Relaxed structures from a DFT study of HF adsorbed on amorphous SiO2 with 4.1 OH per nm²

They can include metastable forms and reference structures, such as a clean host or a free molecule. Learned potentials proposed many of the starting structures, and made any amorphous part.

A slab (FH13O60Si29), relaxed in r2SCAN+rVV10 with the first 34 atoms held:
103
Lattice="12.0481 0 0 -0.1842 12.0409 0 0 0 28" pbc="T T F"
H 6.495 8.504 5
H 1.397 2.37 5.221
H 5.891 4.253 5.189
H 11.44 11.547 5.236
O 0.269 11.591 5.618
O 0.771 2.226 5.933
O 8.161 3.645 6.092
H 10.633 4.226 6.212
Si 6.606 3.958 6.436
Si 6.571 8.685 6.449
Si 0.771 0.764 6.654
O 7.192 10.182 6.744
H 2.94 4.14 6.884
Si 9.444 3.98 7.027
O 5.941 2.668 7.147
O 7.549 7.546 7.092
O 5.076 8.57 7.086
O 2.237 0.405 7.21
O 6.488 5.182 7.481
O 9.145 0.083 7.704
O 11.695 0.874 7.784
O 9.067 5.368 7.81
O 3.884 10.753 7.875
O 9.703 2.679 7.951
Si 7.654 6.183 7.968
Si 7.948 10.878 8
Si 3.326 0.06 8.346
Si 10.2 1.178 8.301
Si 4.285 9.267 8.312
O 8.806 9.659 8.647
O 2.967 8.441 8.835
O 6.863 11.426 9.101
O 5.329 9.28 9.562
O 2.308 11.819 9.685
Si 3.015 4.293 8.33
O 3.005 5.889 8.462
O 4.471 1.165 8.66
Si 5.365 2.515 8.669
O 4.387 3.75 8.986
O 1.811 3.58 9.153
O 7.322 6.418 9.536
Si 2.849 7.02 9.573
O 6.526 2.617 9.814
O 10.355 1.1 9.901
Si 9.194 9.47 10.215
O 1.407 6.791 10.283
O 10.68 9.995 10.502
O 11.734 3.288 10.55
O 4.136 7.028 10.574
Si 1.305 3.311 10.672
O 8.999 7.958 10.714
Si 7.107 11.494 10.704
O 9.039 3.188 10.765
Si 10.452 2.38 10.897
Si 4.961 8.399 10.911
O 7.976 0.861 11.035
Si 7.611 2.434 11.01
Si 7.655 7.078 10.968
Si 2.011 0.279 11.142
O 8.18 10.363 11.106
O 1.943 1.911 11.22
O 0.332 11.78 11.374
O 6.409 7.998 11.489
O 1.707 4.574 11.635
Si 1.184 6.117 11.749
O 5.864 11.334 11.725
Si 11.439 10.559 11.808
O 3.97 9.256 11.851
O 7.941 6.046 12.169
O 11.721 6.133 12.348
O 2.759 11.616 12.269
O 10.714 1.832 12.389
O 0.238 9.305 12.36
O 7.148 2.751 12.527
O 1.973 7.167 12.72
O 10.382 11.21 12.891
Si 3.367 10.271 12.959
Si 10.288 0.689 13.428
Si 1.175 8.439 13.374
H 7.985 10.352 13.411
Si 5.949 11.278 13.378
Si 8.248 6.455 13.73
O 9.708 7.192 13.744
O 8.757 0.924 13.83
Si 11.195 6.585 13.843
O 7.13 10.255 13.844
Si 7.39 1.851 13.884
O 2.28 9.494 13.887
O 4.568 10.683 13.939
O 6.238 0.725 13.959
H 7.019 8.32 14.14
O 7.113 7.385 14.372
O 0.146 7.75 14.422
F 0.6 3.14 14.603
O 8.376 5.102 14.624
O 11.291 0.988 14.701
H 0.11 2.319 14.674
H 11.734 4.561 14.771
O 11.104 5.305 14.831
H 9.295 4.951 14.916
H 7.579 3.7 15.072
O 7.343 2.757 15.19
H 11.212 0.482 15.512

A slab (FH13O60Si29), relaxed in r2SCAN+rVV10 with the first 34 atoms held:
103
Lattice="12.0481 0 0 -0.1842 12.0409 0 0 0 28" pbc="T T F"
H 6.495 8.504 5
H 1.397 2.37 5.221
H 5.891 4.253 5.189
H 11.44 11.547 5.236
O 0.269 11.591 5.618
O 0.771 2.226 5.933
O 8.161 3.645 6.092
H 10.633 4.226 6.212
Si 6.606 3.958 6.436
Si 6.571 8.685 6.449
Si 0.771 0.764 6.654
O 7.192 10.182 6.744
H 2.94 4.14 6.884
Si 9.444 3.98 7.027
O 5.941 2.668 7.147
O 7.549 7.546 7.092
O 5.076 8.57 7.086
O 2.237 0.405 7.21
O 6.488 5.182 7.481
O 9.145 0.083 7.704
O 11.695 0.874 7.784
O 9.067 5.368 7.81
O 3.884 10.753 7.875
O 9.703 2.679 7.951
Si 7.654 6.183 7.968
Si 7.948 10.878 8
Si 3.326 0.06 8.346
Si 10.2 1.178 8.301
Si 4.285 9.267 8.312
O 8.806 9.659 8.647
O 2.967 8.441 8.835
O 6.863 11.426 9.101
O 5.329 9.28 9.562
O 2.308 11.819 9.685
Si 3.008 4.295 8.331
O 3.002 5.891 8.465
O 4.472 1.165 8.662
Si 5.363 2.518 8.667
O 4.38 3.748 8.986
O 1.803 3.59 9.159
O 7.319 6.417 9.535
Si 2.848 7.022 9.577
O 6.53 2.64 9.804
O 10.349 1.088 9.901
Si 9.201 9.472 10.214
O 1.409 6.787 10.293
O 10.693 9.979 10.491
O 11.733 3.262 10.567
O 4.134 7.031 10.579
Si 1.3 3.304 10.676
O 8.998 7.959 10.713
Si 7.111 11.49 10.706
O 9.053 3.178 10.781
Si 10.457 2.344 10.927
Si 4.96 8.404 10.912
O 7.958 0.87 11.025
Si 7.615 2.442 10.994
Si 7.652 7.084 10.963
Si 2.015 0.279 11.142
O 8.191 10.369 11.102
O 1.956 1.912 11.222
O 0.341 11.773 11.36
O 6.408 8.003 11.488
O 1.694 4.566 11.651
O 5.876 11.332 11.74
Si 1.183 6.115 11.757
Si 11.451 10.55 11.798
O 3.974 9.262 11.854
O 7.927 6.05 12.169
O 0.267 9.29 12.329
O 2.768 11.622 12.269
O 10.718 1.793 12.412
O 11.72 6.133 12.365
O 7.138 2.762 12.515
O 1.977 7.154 12.735
O 10.407 11.185 12.88
Si 3.371 10.278 12.962
Si 1.187 8.446 13.369
Si 5.95 11.289 13.392
Si 10.327 0.645 13.486
H 8.026 10.466 13.605
Si 8.229 6.482 13.721
O 9.697 7.195 13.734
O 8.746 0.875 13.771
Si 7.422 1.819 13.825
Si 11.19 6.618 13.844
O 2.291 9.493 13.888
O 7.125 10.277 13.889
O 4.57 10.69 13.944
O 6.226 0.75 13.963
H 7.033 8.368 14.139
O 7.105 7.426 14.355
O 0.149 7.767 14.421
O 8.328 5.131 14.631
O 11.191 0.771 14.831
H 7.582 3.735 14.948
O 11.063 5.356 14.865
H 9.228 4.965 14.967
O 7.506 2.763 15.14
H 11.812 4.826 15.143
H 10.856 1.41 15.479
H 8.866 2.637 15.907
F 9.779 2.692 16.224

A slab (FH13O60Si29), relaxed in r2SCAN+rVV10 with the first 34 atoms held:
103
Lattice="12.0481 0 0 -0.1842 12.0409 0 0 0 28" pbc="T T F"
H 6.495 8.504 5
H 1.397 2.37 5.221
H 5.891 4.253 5.189
H 11.44 11.547 5.236
O 0.269 11.591 5.618
O 0.771 2.226 5.933
O 8.161 3.645 6.092
H 10.633 4.226 6.212
Si 6.606 3.958 6.436
Si 6.571 8.685 6.449
Si 0.771 0.764 6.654
O 7.192 10.182 6.744
H 2.94 4.14 6.884
Si 9.444 3.98 7.027
O 5.941 2.668 7.147
O 7.549 7.546 7.092
O 5.076 8.57 7.086
O 2.237 0.405 7.21
O 6.488 5.182 7.481
O 9.145 0.083 7.704
O 11.695 0.874 7.784
O 9.067 5.368 7.81
O 3.884 10.753 7.875
O 9.703 2.679 7.951
Si 7.654 6.183 7.968
Si 7.948 10.878 8
Si 3.326 0.06 8.346
Si 10.2 1.178 8.301
Si 4.285 9.267 8.312
O 8.806 9.659 8.647
O 2.967 8.441 8.835
O 6.863 11.426 9.101
O 5.329 9.28 9.562
O 2.308 11.819 9.685
Si 3.017 4.297 8.33
O 3.026 5.894 8.461
O 4.471 1.162 8.657
Si 5.363 2.512 8.663
O 4.383 3.743 8.989
O 1.804 3.605 9.155
O 7.31 6.46 9.517
Si 2.859 7.022 9.572
O 6.534 2.609 9.788
O 10.354 1.102 9.9
Si 9.176 9.476 10.223
O 1.413 6.792 10.274
O 11.727 3.294 10.545
O 10.648 10.029 10.509
O 4.134 7.035 10.586
O 9.036 3.178 10.748
Si 1.294 3.32 10.668
O 9.004 7.965 10.746
Si 7.095 11.508 10.703
Si 10.451 2.376 10.911
Si 4.981 8.394 10.922
O 7.974 0.865 11.043
Si 7.606 2.439 10.992
Si 7.672 7.059 10.965
Si 1.997 0.289 11.133
O 8.134 10.346 11.114
O 1.948 1.923 11.211
O 0.313 11.81 11.359
O 6.417 7.947 11.521
O 1.696 4.58 11.646
Si 1.175 6.127 11.737
O 5.843 11.376 11.721
Si 11.4 10.613 11.813
O 4.012 9.261 11.88
O 7.995 5.902 12.022
O 11.71 6.151 12.332
O 2.742 11.612 12.254
O 10.746 1.826 12.389
O 0.215 9.354 12.351
O 7.074 2.785 12.479
O 1.937 7.187 12.724
O 10.338 11.253 12.886
Si 3.363 10.283 12.958
H 7.896 10.295 13.319
Si 1.14 8.479 13.354
Si 5.91 11.363 13.37
Si 10.284 0.737 13.476
O 9.316 4.176 13.513
Si 8.581 5.622 13.504
O 8.737 1.028 13.827
Si 7.377 1.943 13.863
Si 11.275 6.513 13.879
O 9.687 6.776 13.876
O 2.271 9.501 13.877
O 7.09 10.322 13.852
O 4.541 10.754 13.944
O 6.229 0.797 13.955
H 10.033 4.068 14.152
O 0.088 7.803 14.4
H 6.616 8.896 14.388
O 7.396 5.59 14.605
H 6.893 6.411 14.741
F 6.263 8.062 14.705
O 11.239 0.973 14.763
O 11.533 5.24 14.865
H 7.219 3.821 15.087
O 7.262 2.854 15.169
H 0.359 5.075 15.224
H 11.034 0.528 15.585

A slab (FH13O60Si29), relaxed in r2SCAN+rVV10 with the first 34 atoms held:
103
Lattice="12.0481 0 0 -0.1842 12.0409 0 0 0 28" pbc="T T F"
H 6.495 8.504 5
H 1.397 2.37 5.221
H 5.891 4.253 5.189
H 11.44 11.547 5.236
O 0.269 11.591 5.618
O 0.771 2.226 5.933
O 8.161 3.645 6.092
H 10.633 4.226 6.212
Si 6.606 3.958 6.436
Si 6.571 8.685 6.449
Si 0.771 0.764 6.654
O 7.192 10.182 6.744
H 2.94 4.14 6.884
Si 9.444 3.98 7.027
O 5.941 2.668 7.147
O 7.549 7.546 7.092
O 5.076 8.57 7.086
O 2.237 0.405 7.21
O 6.488 5.182 7.481
O 9.145 0.083 7.704
O 11.695 0.874 7.784
O 9.067 5.368 7.81
O 3.884 10.753 7.875
O 9.703 2.679 7.951
Si 7.654 6.183 7.968
Si 7.948 10.878 8
Si 3.326 0.06 8.346
Si 10.2 1.178 8.301
Si 4.285 9.267 8.312
O 8.806 9.659 8.647
O 2.967 8.441 8.835
O 6.863 11.426 9.101
O 5.329 9.28 9.562
O 2.308 11.819 9.685
Si 3.016 4.294 8.329
O 3.022 5.891 8.452
O 4.472 1.163 8.661
Si 5.367 2.514 8.667
O 4.382 3.744 8.989
O 1.804 3.599 9.154
O 7.315 6.415 9.539
Si 2.854 7.017 9.565
O 6.539 2.632 9.793
O 10.347 1.094 9.904
Si 9.207 9.471 10.211
O 1.408 6.776 10.265
O 10.698 9.976 10.488
O 11.727 3.275 10.551
O 4.134 7.028 10.576
Si 1.294 3.307 10.666
O 9.003 7.952 10.708
Si 7.114 11.477 10.712
O 9.046 3.172 10.797
Si 10.458 2.351 10.931
Si 4.951 8.407 10.909
O 7.943 0.862 11.039
Si 7.603 2.435 11.004
Si 7.646 7.1 10.956
Si 2.006 0.28 11.139
O 8.188 10.351 11.092
O 1.946 1.914 11.214
O 0.34 11.767 11.358
O 6.401 8.011 11.49
O 1.695 4.567 11.646
Si 1.185 6.117 11.733
O 3.954 9.258 11.845
Si 11.417 10.574 11.809
O 5.886 11.28 11.754
O 7.913 6.081 12.188
O 11.719 6.126 12.34
O 2.764 11.629 12.267
O 10.753 1.824 12.418
O 0.21 9.308 12.378
O 7.088 2.783 12.499
O 1.964 7.174 12.702
O 10.357 11.237 12.843
Si 3.36 10.281 12.952
Si 1.168 8.451 13.365
Si 5.948 11.293 13.404
Si 10.285 0.688 13.479
Si 8.263 6.491 13.717
O 9.725 7.191 13.747
O 8.729 1.003 13.767
Si 11.212 6.588 13.829
Si 7.364 1.882 13.852
H 7.138 9.422 13.869
O 2.279 9.494 13.881
O 4.56 10.677 13.937
O 6.216 0.747 13.954
O 7.183 10.391 13.975
O 7.142 7.557 14.249
O 0.17 7.723 14.428
O 8.305 5.213 14.721
O 11.198 0.908 14.795
H 11.756 4.612 14.84
O 11.079 5.292 14.814
H 9.213 4.973 14.98
H 8.426 10.719 14.964
H 7.494 3.737 15.052
O 7.268 2.797 15.158
H 6.987 7.552 15.198
H 10.96 0.325 15.523
F 9.167 10.825 15.556
